Relaxed structures from a DFT study of the aqueous oxidation of the Si-Si bond of Si(SiH3)3-SiH3 (a cluster model of silicon) by peracetic acid; 3 further explicit waters, one-step oxidation

They can include metastable forms and fragments. Learned potentials proposed many of the starting structures.

The reactants' complex (2 C, 22 H, 6 O and 5 Si atoms, singlet), relaxed in B3LYP-D4 in a continuum of water:
35
pbc="F F F"
Si 3.95 1.555 1.542
Si 2.107 0.243 0.926
Si 1.937 -1.573 2.402
Si 2.414 -0.547 -1.26
Si 0.166 1.553 1.024
O -2.609 -1.393 -2.031
O -1.587 -0.587 -2.623
C -1.799 0.737 -2.469
C -0.714 1.524 -3.137
O -2.742 1.202 -1.861
O -4.007 0.246 0.484
O -1.306 -2.584 -0.122
O -2.286 -1.247 2.014
H 3.783 2.075 2.926
H 4.094 2.713 0.62
H 5.202 0.754 1.49
H 0.879 -2.518 1.96
H 3.228 -2.308 2.461
H 1.605 -1.096 3.771
H 1.293 -1.447 -1.639
H 3.685 -1.313 -1.36
H 2.465 0.581 -2.226
H 0.381 2.831 0.295
H -0.973 0.841 0.399
H -0.18 1.867 2.435
H -3.572 0.491 -0.36
H -1.178 2.285 -3.781
H -0.04 0.886 -3.721
H -0.141 2.043 -2.353
H -1.593 -2.123 0.711
H -4.26 1.092 0.886
H -2.086 -1.861 -1.293
H -0.354 -2.418 -0.198
H -2.929 -0.68 1.518
H -2.833 -1.823 2.57

The products' complex (2 C, 22 H, 6 O and 5 Si atoms, singlet), relaxed in B3LYP-D4 in a continuum of water:
35
pbc="F F F"
Si 1.405 -0.307 2.337
Si -0.648 -1.03 1.449
Si -2.334 -0.611 3.036
Si -0.59 -3.339 0.994
Si -1.862 -0.436 -1.343
O -1.022 -0.151 0.063
O 2.179 0.889 -0.769
C 1.883 0.068 -1.752
C 2.469 -1.306 -1.604
O 1.164 0.381 -2.703
O -1.127 2.635 0.74
O 0.122 2.836 -3.357
O 1.068 3.225 -0.796
H 1.503 1.174 2.301
H 2.576 -0.906 1.653
H 1.422 -0.746 3.76
H -3.672 -0.956 2.485
H -2.09 -1.432 4.251
H -2.343 0.825 3.425
H 0.512 -3.691 0.062
H -0.38 -4.053 2.282
H -1.877 -3.788 0.398
H -1.227 -1.552 -2.08
H -1.847 0.811 -2.133
H -3.259 -0.808 -1.008
H -1.115 1.678 0.537
H 2.552 -1.793 -2.584
H 1.784 -1.9 -0.977
H 3.443 -1.271 -1.098
H -0.989 2.686 1.699
H 0.292 3.106 -0.196
H 0.457 1.929 -3.161
H -0.844 2.745 -3.369
H 1.721 1.805 -0.84
H 0.676 3.282 -1.699
